Relaxed surfaces of Ti2Ta2C3 (R-3m)

Miller indices refer to the conventional cell with roughly a = 3.1 Å, c = 29.6 Å. A slab's termination, or an adsorbate's site, needn't be the most stable one. Unless it was free, the lattice is the bulk crystal's, which may come from another functional.

A (10-17) slab (12 C, 8 Ta and 8 Ti atoms), relaxed in RPBE:
28
Lattice="3.1272 0 0 -1.5636 11.7695 0 0 0 22.316" pbc="T T F"
C 0 11.718 7.525
Ta 1.564 10.297 7.568
C 1.564 3.068 7.715
Ti 0 1.592 7.774
C 1.564 6.165 7.791
Ti 0 4.547 7.938
Ta 0 7.579 8.02
Ta 0 11.682 9.783
C 0 1.416 9.884
Ti 1.564 2.989 9.979
C 0 4.5 10.027
Ti 1.564 6.01 10.14
C 0 7.596 10.145
Ta 1.564 9.114 10.248
Ta 0 1.338 12.068
C 1.564 2.857 12.171
Ti 0 4.442 12.176
C 1.564 5.952 12.289
Ti 0 7.464 12.337
C 1.564 9.037 12.432
Ta 0 10.54 12.533
Ta 1.564 2.874 14.296
Ti 1.564 5.906 14.378
C 0 4.288 14.525
Ti 1.564 8.861 14.542
C 0 7.385 14.601
Ta 0 0.155 14.748
C 0 10.504 14.791

A (10-17) slab with O added as an adsorbate (24 C, 1 O, 16 Ta and 16 Ti atoms), relaxed in RPBE with the first 28 atoms held:
57
Lattice="6.2543 0 0 -1.5636 11.7695 0 0 0 22.316" pbc="T T F"
Ta 1.564 10.297 6.318
Ta 4.691 10.297 6.318
C 0 11.718 6.275
C 3.127 11.718 6.275
Ti 0 1.592 6.524
Ti 3.127 1.592 6.524
C 1.564 3.068 6.465
C 4.691 3.068 6.465
C 1.564 6.165 6.541
C 4.691 6.165 6.541
Ti 0 4.547 6.688
Ti 3.127 4.547 6.688
Ta 0 7.579 6.77
Ta 3.127 7.579 6.77
Ta 0 11.682 8.533
Ta 3.127 11.682 8.533
C 0 1.416 8.634
C 3.127 1.416 8.634
Ti 1.564 2.989 8.729
Ti 4.691 2.989 8.729
C 0 4.5 8.777
C 3.127 4.5 8.777
Ti 1.564 6.01 8.89
Ti 4.691 6.01 8.89
C 0 7.596 8.895
C 3.127 7.596 8.895
Ta 1.564 9.114 8.998
Ta 4.691 9.114 8.998
Ta 0.001 1.336 10.828
Ta 3.123 1.335 10.829
C 1.563 2.861 10.926
C 4.69 2.859 10.921
Ti 0.005 4.442 10.921
Ti 3.121 4.442 10.921
C 1.563 5.951 11.04
C 4.691 5.954 11.037
Ti 0 7.466 11.085
Ti 3.127 7.465 11.084
C 1.567 9.04 11.179
C 4.687 9.041 11.178
Ta 3.129 10.549 11.294
Ta 0.001 10.551 11.285
Ta 4.69 2.892 13.017
Ta 1.562 2.862 13.085
Ti 1.562 5.911 13.124
Ti 4.692 5.916 13.121
C 0.001 4.288 13.259
C 3.125 4.289 13.26
C -0.001 7.369 13.344
C 3.129 7.367 13.335
Ti 1.572 8.868 13.289
Ti 4.682 8.869 13.288
Ta 0.023 0.145 13.544
Ta 3.107 0.144 13.543
C 0.001 10.422 13.476
C 3.128 10.462 13.579
O 1.564 1.301 14.436
